Relaxed surfaces of GeAlSiZr3Se3 (Pm)

Miller indices refer to the conventional cell with roughly a = 11.1 Å, b = 3.7 Å, c = 8.5 Å, beta = 90.0°. A slab's termination, or an adsorbate's site, needn't be the most stable one. Unless it was free, the lattice is the bulk crystal's, which may come from another functional.

A (001) slab (4 Al, 4 Ge, 12 Se, 4 Si and 12 Zr atoms), relaxed in r2SCAN with the first 12 atoms held:
36
Lattice="3.6746 0 0 0 11.041 0 0 0 29.9048" pbc="T T F"
Zr 0 1.852 12.893
Zr 0 5.497 12.978
Zr 0 9.207 12.988
Se 1.837 0.016 13.901
Se 1.837 3.666 13.907
Se 1.837 7.353 13.922
Se 0 1.84 15.982
Se 0 5.495 16
Se 0 9.22 15.996
Zr 1.837 7.353 16.912
Zr 1.837 0.038 16.96
Zr 1.837 3.643 16.975
Se 0 1.839 7.418
Se 0 5.498 7.456
Se 0 9.223 7.456
Zr 1.837 7.355 8.443
Zr 1.837 0.037 8.495
Zr 1.837 3.646 8.505
Ge 0 0.009 10.709
Si 1.837 1.89 10.699
Si 0 3.662 10.711
Al 1.837 5.505 10.719
Ge 0 7.348 10.711
Al 1.837 9.176 10.72
Ge 0 0.005 19.184
Si 1.837 1.887 19.179
Si 0 3.662 19.192
Al 1.837 5.505 19.201
Ge 0 7.347 19.181
Al 1.837 9.173 19.2
Zr 0 1.849 21.354
Zr 0 5.496 21.45
Zr 0 9.201 21.46
Se 1.837 0.015 22.448
Se 1.837 3.66 22.461
Se 1.837 7.351 22.472

A (31-1) slab (10 Al, 10 Ge, 30 Se, 10 Si and 30 Zr atoms), relaxed in r2SCAN with the first 24 atoms held:
90
Lattice="9.2441 0 0 -4.38 14.9748 0 0 0 26.1547" pbc="T T F"
Zr 3.56 10.552 11.15
Zr 6.466 0.509 11.197
Zr 4.961 5.521 11.152
Zr 0.631 4.24 12.496
Zr -0.839 9.251 12.473
Zr -2.377 14.194 12.472
Se 2.198 1.982 12.771
Se 0.758 6.997 12.761
Se -0.716 11.989 12.752
Ge 7.783 2.271 13.072
Al 7.06 4.793 13.052
Ge 6.32 7.276 13.058
Al 5.599 9.775 13.06
Si 4.868 12.272 13.058
Si 4.122 14.716 13.097
Se 4.838 0.057 13.37
Se 3.39 5.038 13.387
Se 1.934 10.064 13.358
Zr 3.501 7.799 13.638
Zr 2.099 12.83 13.636
Zr 5.005 2.787 13.683
Zr 0.542 1.497 14.958
Zr -0.83 6.518 14.982
Zr -2.3 11.529 14.96
Se 3.665 2.387 7.548
Se 2.122 7.387 7.512
Se 0.645 12.35 7.564
Zr 2.194 4.699 7.825
Zr 0.563 9.642 7.798
Zr -0.772 14.636 7.834
Ge 0.06 2.83 7.912
Si -1.401 7.783 8.049
Ge -2.956 12.768 8.02
Al 0.694 0.311 8.094
Al -0.784 5.246 8.165
Si -2.191 10.138 8.195
Se 6.374 0.451 8.289
Se 4.936 5.49 8.251
Se 3.423 10.467 8.271
Zr 6.341 3.169 8.741
Zr 5.005 8.264 8.699
Zr 3.498 13.139 8.779
Zr 2.142 1.989 9.996
Zr 0.673 6.974 9.986
Zr -0.91 11.94 9.998
Se 2.269 4.726 10.379
Se 0.795 9.729 10.356
Se -0.676 14.694 10.383
Al -0.696 2.526 10.462
Al -2.16 7.511 10.523
Si -2.908 9.999 10.544
Ge 7.756 4.977 10.589
Si 5.588 12.462 10.57
Ge 4.85 14.965 10.564
Se 3.409 7.788 10.842
Se 4.85 2.753 10.898
Se 1.91 12.748 10.877
Se -2.163 14.266 15.242
Se 0.728 4.254 15.282
Se -0.701 9.27 15.253
Si 3.435 14.547 15.517
Si 7.029 2.012 15.6
Ge 6.294 4.547 15.593
Al 5.571 7.08 15.632
Ge 4.882 9.573 15.55
Al 4.109 12.059 15.641
Se 0.425 12.322 15.74
Se 3.326 2.311 15.779
Se 1.879 7.31 15.763
Zr 5.001 0.112 16.114
Zr 1.99 10.075 16.142
Zr 3.497 5.075 16.159
Zr -0.896 3.741 17.396
Zr -2.187 8.778 17.411
Zr -3.666 13.807 17.367
Se 0.686 1.507 17.861
Se -0.747 6.491 17.863
Se -2.211 11.51 17.866
Al 2.725 14.371 17.943
Si 6.273 1.875 18.002
Si 5.589 4.28 18.015
Al 4.15 9.409 17.989
Ge 4.805 6.9 18.194
Ge 3.303 11.896 18.199
Zr 3.573 2.382 18.33
Zr 2.007 7.293 18.319
Zr 0.515 12.307 18.296
Se 2.011 4.591 18.591
Se 0.513 9.581 18.599
Se -0.87 14.621 18.583

A (311) slab (10 Al, 10 Ge, 30 Se, 10 Si and 30 Zr atoms), relaxed in r2SCAN with the first 24 atoms held:
90
Lattice="9.2441 0 0 4.3842 14.9736 0 0 0 26.174" pbc="T T F"
Zr 3.56 0.353 11.215
Zr 5.008 5.293 11.16
Zr 6.424 10.331 11.177
Zr 8.328 1.632 12.473
Zr 9.877 6.602 12.504
Zr 11.329 11.617 12.521
Se 9.984 3.854 12.765
Se 11.465 8.856 12.787
Se 12.912 13.857 12.787
Si 5.583 1.056 13.047
Ge 6.324 3.579 13.078
Al 7.062 6.097 13.103
Ge 7.783 8.584 13.091
Al 8.523 11.078 13.094
Si 9.252 13.576 13.096
Se 1.919 0.811 13.386
Se 3.392 5.784 13.376
Se 4.858 10.807 13.408
Zr 3.547 3.015 13.646
Zr 4.964 8.053 13.663
Zr 6.483 13.049 13.702
Zr 8.416 4.324 14.99
Zr 9.868 9.34 15.007
Zr 11.251 14.328 14.959
Se 2.093 3.486 7.567
Se 3.61 8.445 7.55
Se 5.117 13.465 7.571
Zr 2.023 6.183 7.812
Zr 3.65 11.15 7.848
Zr 0.675 1.216 7.859
Ge 9.272 8.073 7.964
Ge 10.769 13.044 7.95
Si 7.777 3.078 8.13
Al 7.003 0.604 8.161
Si 8.493 5.59 8.159
Al 9.941 10.635 8.191
Se 3.455 0.416 8.305
Se 4.88 5.363 8.284
Se 6.388 10.364 8.276
Zr 6.435 7.589 8.702
Zr 4.974 2.679 8.805
Zr 7.807 12.685 8.766
Zr 9.807 3.88 10.012
Zr 11.388 8.882 10.009
Zr 12.838 13.871 10.019
Se 0.799 1.138 10.405
Se 2.248 6.12 10.369
Se 3.729 11.129 10.403
Si 7.046 3.304 10.542
Al 8.55 8.362 10.526
Al 10.01 13.347 10.507
Si 6.309 0.889 10.607
Ge 7.793 5.854 10.554
Ge 9.22 10.879 10.614
Se 3.371 3.095 10.892
Se 4.868 8.06 10.865
Se 6.315 13.09 10.92
Se 8.538 1.577 15.254
Se 10.007 6.581 15.28
Se 11.441 11.586 15.298
Ge 4.883 1.3 15.555
Ge 6.346 6.289 15.577
Al 7.044 8.791 15.646
Si 7.768 11.304 15.609
Si 8.484 13.752 15.579
Al 5.575 3.813 15.689
Se 1.891 3.523 15.764
Se 3.336 8.539 15.783
Se 4.795 13.531 15.79
Zr 2.069 0.755 16.138
Zr 3.459 5.783 16.17
Zr 4.969 10.766 16.16
Zr 7.062 2.042 17.401
Zr 8.511 7.079 17.431
Zr 9.804 12.075 17.397
Se 8.506 4.342 17.893
Se 9.959 9.352 17.892
Se 11.392 14.322 17.863
Al 4.178 1.514 18.005
Al 5.638 6.486 18.02
Si 7.025 11.453 17.952
Si 6.255 8.99 18.116
Ge 7.739 13.952 18.139
Ge 4.782 3.976 18.235
Zr 1.985 3.542 18.323
Zr 3.496 8.555 18.336
Zr 5.004 13.453 18.339
Se 0.56 1.226 18.59
Se 1.988 6.27 18.619
Se 3.486 11.243 18.618

A (310) slab (8 Al, 8 Ge, 24 Se, 8 Si and 24 Zr atoms), relaxed in r2SCAN with the first 36 atoms held:
72
Lattice="8.4824 0 0 0.0023 15.6022 0 0 0 24.1471" pbc="T T F"
Se 3.214 1.31 10.133
Zr 6.203 1.309 10.133
Zr 2.27 3.921 10.144
Se 5.292 3.923 10.145
Se 3.199 6.515 10.138
Zr 2.185 9.097 10.12
Se 5.275 9.105 10.128
Se 3.194 11.695 10.116
Zr 6.253 11.679 10.1
Zr 2.281 14.302 10.123
Se 5.289 14.292 10.114
Zr 6.267 6.531 10.154
Ge 8.48 0.015 11.436
Al 0.008 2.616 11.437
Si 0.007 5.218 11.439
Si 8.472 7.773 11.394
Ge 0.002 10.403 11.423
Al 0.009 13.027 11.446
Zr 2.27 1.325 12.745
Se 5.292 1.326 12.746
Se 3.199 3.919 12.738
Zr 2.185 6.501 12.72
Se 5.275 6.509 12.728
Se 3.194 9.098 12.717
Zr 6.253 9.082 12.701
Zr 2.281 11.706 12.724
Se 5.289 11.696 12.714
Se 3.216 14.315 12.733
Zr 6.205 14.315 12.733
Zr 6.267 3.935 12.754
Al 0.008 0.02 14.038
Si 0.007 2.622 14.04
Si 8.472 5.177 13.994
Ge 0.002 7.806 14.023
Al 0.009 10.43 14.047
Ge 8.482 13.021 14.037
Se 5.374 1.275 7.285
Se 3.105 3.947 7.298
Se 5.437 6.513 7.323
Se 3.058 9.121 7.316
Se 5.392 11.663 7.305
Se 3.073 14.293 7.288
Zr 2.409 1.334 7.737
Zr 6.086 3.884 7.746
Zr 6.087 14.25 7.723
Zr 2.36 6.561 7.754
Zr 6.245 9.09 7.772
Zr 2.261 11.683 7.757
Ge 0 2.61 8.603
Ge 8.462 13.008 8.646
Al -0.001 0.013 8.825
Al 0.002 5.211 8.825
Si 0.017 7.8 8.758
Si 8.483 10.36 8.78
Zr 2.193 3.954 15.247
Zr 6.205 6.375 15.204
Zr 6.171 11.619 15.237
Zr 2.327 14.426 15.217
Zr 6.236 1.329 15.263
Zr 2.231 9.218 15.257
Se 3.278 1.336 15.45
Se 5.267 9.035 15.437
Se 5.219 3.904 15.469
Se 3.071 6.582 15.48
Se 3.25 11.744 15.451
Se 5.309 14.29 15.541
Al 7.646 8.685 16.308
Al 7.697 13.901 16.312
Si 8.338 2.621 16.42
Si 0.42 0.329 16.539
Ge 8.478 5.199 16.518
Ge 0.198 10.814 16.692

A (211) slab (8 Al, 8 Ge, 24 Se, 8 Si and 24 Zr atoms), relaxed in r2SCAN with the first 30 atoms held:
72
Lattice="9.2441 0 0 2.9235 12.9371 0 0 0 26.7275" pbc="T T F"
Al 5.599 0.326 11.213
Se 11.465 11.023 11.338
Zr 3.56 2.377 11.43
Zr 9.877 8.756 11.494
Se 1.934 0.119 11.573
Ge 7.783 10.815 11.689
Al 7.062 8.375 12.179
Se 9.984 6.109 12.278
Zr 8.328 3.873 12.418
Zr 4.964 10.403 12.352
Se 3.392 8.121 12.507
Ge 6.324 5.9 12.639
Si 5.583 3.418 13.093
Se 8.528 1.236 13.255
Zr 3.547 5.456 13.304
Zr 9.868 11.924 13.425
Se 1.919 3.243 13.472
Si 4.868 1.02 13.612
Al 7.062 11.505 14.091
Se 10.004 9.265 14.216
Zr 2.099 0.619 14.308
Zr 8.416 6.999 14.372
Se 3.397 11.299 14.451
Ge 6.323 9.057 14.566
Al 5.601 6.618 15.057
Se 8.523 4.352 15.156
Zr 3.503 8.646 15.23
Zr 6.867 2.116 15.296
Se 1.932 6.364 15.385
Ge 4.863 4.142 15.516
Se 2.205 4.746 7.406
Zr 0.724 2.641 7.943
Si 7.655 4.294 7.891
Se 3.649 12.816 8.206
Al 6.971 1.962 8.423
Se 3.456 1.81 8.599
Zr 4.94 4.067 8.657
Ge 9.285 12.442 8.716
Zr 11.418 10.583 8.856
Se 2.157 7.918 9.191
Al 8.461 10.105 9.337
Zr 9.809 5.61 9.537
Se 4.923 9.894 9.495
Zr 6.356 12.228 9.565
Ge 7.764 7.604 9.675
Si 7.032 5.18 10.148
Zr 8.436 0.7 10.55
Se 0.777 3.007 10.469
Zr 4.998 7.295 10.473
Se 3.381 5.054 10.587
Si 6.305 2.778 10.749
Si 4.114 1.684 15.977
Zr 2.053 3.726 16.184
Zr 8.489 10.11 16.235
Se 9.992 12.4 16.159
Se 0.407 1.49 16.259
Si 6.368 12.134 16.564
Al 5.64 9.657 17.005
Zr 7.037 5.256 17.147
Se 8.5 7.563 17.225
Zr 3.519 11.837 17.184
Se 11.221 9.543 17.525
Ge 4.811 7.253 17.602
Al 4.152 4.823 17.873
Zr 1.994 6.872 17.859
Zr 5.462 0.517 18.084
Se 6.984 2.755 18.132
Ge 3.34 2.399 18.441
Se 9.769 4.652 18.508
Si 2.77 0.019 18.734
Zr 0.536 1.898 18.779
Se 11.149 12.763 19.307

A (11-1) slab (8 Al, 8 Ge, 24 Se, 8 Si and 24 Zr atoms), relaxed in r2SCAN with the first 30 atoms held:
72
Lattice="9.2441 0 0 -1.4586 11.5447 0 0 0 28.6851" pbc="T T F"
Se -0.716 9.885 11.793
Zr 3.545 2.164 11.894
Al 5.599 4.246 12.189
Si 4.868 10.009 12.191
Zr 8.326 0.45 12.49
Se 1.93 4.323 12.597
Se -0.703 6.36 12.876
Zr 2.099 10.263 12.953
Si 5.581 0.653 13.278
Ge 4.86 6.484 13.264
Zr 6.944 8.518 13.587
Se 1.917 0.82 13.661
Se 8.521 2.816 13.949
Zr 2.04 6.707 14.012
Ge 4.861 2.946 14.346
Al 4.139 8.739 14.343
Zr 6.953 4.972 14.674
Se 0.474 8.871 14.736
Se 7.067 10.87 15.018
Zr 2.084 3.149 15.119
Al 4.138 5.231 15.414
Si 3.407 10.994 15.416
Zr 6.865 1.436 15.715
Se 0.469 5.308 15.822
Se 7.08 7.345 16.101
Zr 0.638 11.248 16.178
Si 4.12 1.638 16.503
Ge 3.399 7.469 16.489
Zr 5.484 9.504 16.812
Se 0.456 1.805 16.886
Se 2.271 0.857 7.422
Ge 7.653 1.091 7.898
Zr 0.792 2.775 8.466
Se 0.757 8.887 8.488
Zr 4.929 1.2 8.786
Al 7.04 3.292 9.032
Si 6.204 9.122 9.029
Zr -0.835 10.972 9.24
Se 3.461 3.404 9.304
Se 0.776 5.34 9.439
Zr 3.521 9.319 9.82
Ge 6.363 5.517 9.985
Si 5.583 11.257 9.991
Zr -0.786 7.555 10.296
Se 1.905 11.384 10.463
Se 0.767 1.771 10.807
Zr 3.472 5.649 10.829
Al 5.588 7.712 11.035
Ge 6.312 1.985 11.131
Zr 8.467 4.029 11.451
Se 1.926 7.844 11.492
Se 7.074 3.829 17.177
Zr 0.524 7.656 17.249
Ge 3.409 3.993 17.736
Al 2.624 9.669 17.671
Zr 5.559 6.017 17.829
Se -1.033 9.899 17.872
Se 7.096 0.3 18.231
Zr 0.541 4.106 18.359
Si 3.479 0.487 18.615
Al 2.686 6.305 18.674
Zr 5.474 2.385 18.838
Se 8.224 6.275 19.23
Zr 0.53 0.716 19.434
Se 5.533 8.186 19.4
Si 2.817 2.536 19.703
Ge 1.833 8.359 19.864
Zr 4.177 10.397 19.945
Se 8.207 2.799 20.188
Zr -1.014 8.828 20.19
Al 1.357 10.685 20.62
Se 6.743 10.774 21.263

A (21-1) slab (8 Al, 8 Ge, 24 Se, 8 Si and 24 Zr atoms), relaxed in r2SCAN with the first 30 atoms held:
72
Lattice="9.2441 0 0 -2.9193 12.9381 0 0 0 26.728" pbc="T T F"
Al 5.599 5.986 11.193
Se -0.703 8.205 11.332
Zr 3.545 3.897 11.427
Zr -2.3 10.472 11.483
Se 1.93 6.162 11.57
Ge 4.86 8.422 11.677
Al 4.139 10.874 12.159
Se 0.742 0.168 12.282
Zr 2.04 8.824 12.346
Zr 8.326 2.386 12.431
Se 0.474 11.1 12.507
Si 6.327 0.387 12.637
Si 5.581 2.778 13.144
Zr 3.557 0.823 13.311
Se -0.723 5.04 13.255
Zr 6.953 7.309 13.42
Se 1.917 3.035 13.473
Ge 4.861 5.265 13.606
Al 4.138 7.744 14.071
Se -2.164 9.963 14.209
Zr 2.084 5.655 14.305
Se 0.469 7.92 14.447
Zr 5.484 12.23 14.36
Ge 3.399 10.179 14.554
Al 2.678 12.632 15.037
Se 8.526 1.926 15.16
Zr 0.579 10.582 15.223
Zr 6.865 4.143 15.308
Se -0.987 12.858 15.384
Si 4.866 2.145 15.514
Se 2.227 1.535 7.408
Ge 7.647 1.921 7.801
Zr 0.752 3.655 7.949
Se 0.742 6.413 8.201
Al 7.001 4.325 8.374
Zr 4.909 2.196 8.646
Se 3.455 4.47 8.604
Ge 6.359 6.789 8.698
Zr -0.751 8.638 8.849
Se -0.782 11.298 9.178
Al 5.518 9.144 9.323
Se 2.004 9.337 9.49
Zr 0.561 0.647 9.551
Zr 3.429 7.002 9.559
Si 4.873 11.605 9.755
Si 7.037 1.008 10.164
Se 0.763 3.262 10.468
Zr -0.801 5.593 10.538
Zr 2.097 11.935 10.482
Se 3.379 1.225 10.592
Ge 6.304 3.516 10.73
Si 4.121 4.504 16.002
Zr 2.066 2.548 16.179
Se 7.056 6.814 16.16
Zr 5.575 9.128 16.229
Se 0.408 4.788 16.264
Ge 3.426 7.122 16.619
Al 2.707 9.623 16.99
Zr 7.016 1.03 17.136
Zr 0.566 7.376 17.189
Se 5.573 11.667 17.217
Se -0.956 9.675 17.521
Ge 1.87 11.99 17.606
Al 4.167 1.493 17.857
Zr -0.924 12.349 17.856
Se 6.999 3.508 18.144
Zr 5.473 5.723 18.092
Si 3.359 3.875 18.319
Se 0.568 1.631 18.528
Zr 0.578 4.377 18.788
Si 2.785 6.126 18.836
Se -1.01 6.447 19.302

A (100) slab (2 Al, 2 Ge, 6 Se, 2 Si and 6 Zr atoms), relaxed in r2SCAN with the first 6 atoms held:
18
Lattice="3.6746 0 0 0 8.4824 0 0 0 24.2135" pbc="T T F"
Al 1.837 0.008 11.213
Zr 0 2.27 11.223
Se 0 5.292 11.225
Si 0 0.007 13.056
Se 1.837 3.199 13.054
Zr 1.837 6.267 13.077
Se 0 5.313 7.34
Al 1.837 0.328 7.481
Zr 0 2.582 7.749
Zr 1.837 6.163 9.256
Ge 0 8.461 9.261
Se 1.837 3.287 9.495
Se 0 5.207 14.789
Si 1.837 8.471 14.908
Zr 0 2.272 15.034
Zr 1.837 6.179 16.448
Ge 0 8.306 16.687
Se 1.837 3.316 16.825

A (011) slab (8 Al, 8 Ge, 24 Se, 8 Si and 24 Zr atoms), relaxed in r2SCAN with the first 30 atoms held:
72
Lattice="9.2441 0 0 0.0021 11.041 0 0 0 27.6359" pbc="T T F"
Ge 6.32 3.691 11.288
Si 6.329 7.375 11.291
Ge 6.324 11.032 11.289
Zr 3.501 3.685 12.069
Zr 3.56 7.395 12.094
Zr 3.547 11 12.088
Zr 8.414 1.832 12.195
Zr 8.405 5.542 12.191
Zr 8.328 9.188 12.157
Al 5.599 1.865 12.978
Al 5.599 5.532 12.978
Si 5.583 9.151 12.97
Se 1.93 1.819 13.39
Se 1.934 5.544 13.392
Se 1.919 9.199 13.385
Se 8.528 7.373 14.246
Se 8.523 11.023 14.244
Se 8.541 3.686 14.252
Ge 4.86 3.691 14.66
Si 4.868 7.375 14.663
Ge 4.863 11.032 14.661
Zr 2.04 3.686 15.44
Zr 2.099 7.396 15.466
Zr 6.867 9.188 15.529
Zr 2.086 11.001 15.46
Zr 6.953 1.833 15.567
Zr 6.944 5.542 15.563
Al 4.138 1.865 16.35
Al 4.139 5.532 16.349
Si 4.122 9.151 16.342
Se 2.352 3.688 7.419
Se 2.265 7.38 7.415
Se 2.282 11.027 7.417
Ge 7.719 3.677 7.852
Ge 7.612 10.878 7.862
Si 7.653 7.463 7.982
Zr 0.774 1.847 8.692
Zr 0.746 5.542 8.696
Zr 0.63 9.187 8.712
Zr 4.898 3.676 8.782
Zr 4.969 7.401 8.824
Zr 4.925 10.991 8.81
Al 7.065 1.837 9.49
Al 7.061 5.514 9.514
Si 7.023 9.158 9.598
Se 3.375 1.82 10.046
Se 3.382 5.542 10.038
Se 3.35 9.195 10.039
Se 0.759 3.686 10.816
Se 0.731 7.365 10.813
Se 0.72 11.035 10.801
Se 0.464 1.828 16.82
Se 0.476 5.538 16.822
Se 0.469 9.204 16.814
Se 7.111 3.689 17.582
Se 7.106 7.384 17.589
Se 7.084 11.016 17.593
Ge 3.499 3.692 18.107
Si 3.462 7.405 18.064
Ge 3.421 11.008 18.141
Zr 5.618 1.834 18.849
Zr 5.616 5.55 18.843
Zr 5.463 9.178 18.801
Zr 0.419 3.694 18.927
Zr 0.502 7.395 18.909
Zr 0.464 11.017 18.914
Al 2.769 1.888 19.739
Al 2.791 5.564 19.697
Si 2.82 9.095 19.674
Se 8.102 1.833 20.221
Se 8.121 5.543 20.224
Se 8.161 9.205 20.216

A (111) slab (8 Al, 8 Ge, 24 Se, 8 Si and 24 Zr atoms), relaxed in r2SCAN with the first 30 atoms held:
72
Lattice="9.2441 0 0 1.4628 11.5441 0 0 0 28.6805" pbc="T T F"
Se 0.744 5.203 11.796
Zr 3.501 1.327 11.861
Si 6.329 5.083 12.195
Al 7.062 10.864 12.199
Zr 8.405 3.067 12.52
Se 3.392 10.7 12.58
Se 9.984 8.695 12.86
Zr 3.56 4.868 12.969
Al 5.599 2.828 13.27
Ge 6.324 8.581 13.261
Zr 8.328 6.564 13.553
Se 1.934 2.718 13.67
Se 8.541 0.69 13.95
Zr 3.547 8.318 14.016
Ge 4.86 0.576 14.341
Si 5.583 6.291 14.32
Se 1.919 6.216 14.731
Zr 8.416 10.078 14.666
Se 8.528 4.218 15.021
Zr 2.04 0.343 15.086
Si 4.868 4.098 15.42
Al 5.601 9.88 15.424
Zr 6.944 2.083 15.745
Se 1.932 9.716 15.805
Se 8.523 7.71 16.085
Zr 2.099 3.884 16.194
Al 4.139 1.843 16.495
Ge 4.863 7.597 16.486
Zr 6.867 5.579 16.778
Se 0.474 1.733 16.895
Se 2.278 2.662 7.403
Ge 7.638 2.25 7.751
Zr 0.734 0.74 8.432
Se 2.257 6.219 8.496
Zr 4.844 2.263 8.723
Al 6.995 0.232 9.082
Si 7.698 6.065 9.067
Zr 0.754 4.122 9.232
Se 3.451 0.061 9.284
Se 2.181 9.725 9.417
Zr 4.996 5.831 9.838
Al 7.084 3.756 9.85
Ge 7.784 9.493 10.02
Zr 9.842 7.522 10.316
Se 3.389 3.703 10.459
Se 0.781 1.743 10.786
Zr 5.008 9.359 10.834
Ge 6.308 1.59 11.119
Si 7.05 7.272 11.066
Zr 9.927 11.015 11.431
Se 3.381 7.242 11.496
Zr 2.028 7.363 17.232
Se 8.571 11.218 17.169
Si 4.102 5.354 17.538
Ge 4.947 11.061 17.745
Zr 7.023 9.025 17.814
Se 9.649 5.192 17.868
Se 7.081 3.281 18.24
Zr 1.969 10.94 18.365
Si 3.46 3.171 18.65
Al 4.119 8.803 18.671
Zr 5.637 1.146 18.888
Se 9.71 8.75 19.228
Zr 0.513 2.875 19.437
Se 6.968 6.866 19.381
Al 2.818 0.979 19.728
Ge 3.316 6.601 19.743
Zr 5.436 4.707 19.883
Se 8.181 0.737 20.195
Zr 9.744 6.205 20.21
Si 2.755 4.358 20.646
Se 8.191 4.328 21.246

A (210) slab (8 Al, 8 Ge, 24 Se, 8 Si and 24 Zr atoms), relaxed in r2SCAN with the first 30 atoms held:
72
Lattice="8.4824 0 0 0.0023 13.2633 0 0 0 26.7408" pbc="T T F"
Al 0.008 3.586 11.087
Se 3.194 10.194 11.071
Zr 6.253 10.175 11.058
Ge 8.48 1.036 11.596
Zr 2.185 7.648 11.583
Se 5.275 7.657 11.589
Se 3.199 5.119 12.107
Zr 6.267 5.138 12.12
Al 0.009 11.761 12.114
Zr 2.27 2.577 12.622
Se 5.292 2.578 12.623
Ge 0.002 9.183 12.605
Se 3.214 0.013 13.123
Zr 6.203 0.013 13.123
Si 8.472 6.599 13.092
Si 0.007 4.103 13.638
Zr 2.281 10.716 13.625
Se 5.289 10.704 13.618
Al 0.008 1.55 14.146
Zr 6.253 8.139 14.117
Se 3.194 8.158 14.13
Zr 2.185 5.611 14.642
Se 5.275 5.621 14.648
Ge 8.482 12.263 14.655
Se 3.199 3.083 15.166
Zr 6.267 3.102 15.179
Al 0.009 9.725 15.173
Zr 2.27 0.541 15.681
Se 5.292 0.542 15.682
Ge 0.002 7.147 15.664
Se 5.339 1.5 7.336
Zr 2.658 1.35 7.815
Si 8.396 8.326 7.763
Se 3.003 12.052 7.755
Ge 0.475 2.948 8.193
Zr 5.945 12.305 8.245
Se 5.298 9.705 8.324
Al 7.862 5.083 8.435
Zr 2.148 9.601 8.683
Se 3.025 7.062 8.85
Al 8.477 0.539 9.055
Zr 6.28 7.298 9.137
Se 5.413 4.652 9.381
Ge 8.41 11.211 9.393
Zr 2.284 4.616 9.691
Zr 6.23 2.094 9.992
Si 8.465 8.65 10.111
Se 3.338 2.105 10.154
Zr 2.275 12.742 10.536
Se 5.241 12.766 10.625
Si 0.029 6.169 10.651
Si 8.459 4.572 16.127
Se 3.271 11.215 16.122
Zr 6.227 11.259 16.208
Se 5.248 8.649 16.589
Si 8.472 2.061 16.675
Zr 2.287 8.639 16.729
Zr 6.177 6.04 17.1
Al 0.054 12.765 17.235
Se 3.17 6.133 17.288
Zr 2.182 3.565 17.617
Se 5.164 3.641 17.845
Ge 0.092 10.222 17.953
Zr 6.189 1.174 18.091
Al 8.293 7.637 18.297
Se 3.134 1.027 18.411
Zr 2.569 11.657 18.516
Ge 8.463 5.068 18.579
Zr 5.926 9.4 18.906
Si 8.391 2.579 18.98
Se 5.504 11.955 18.963
Se 3.239 9.21 19.412
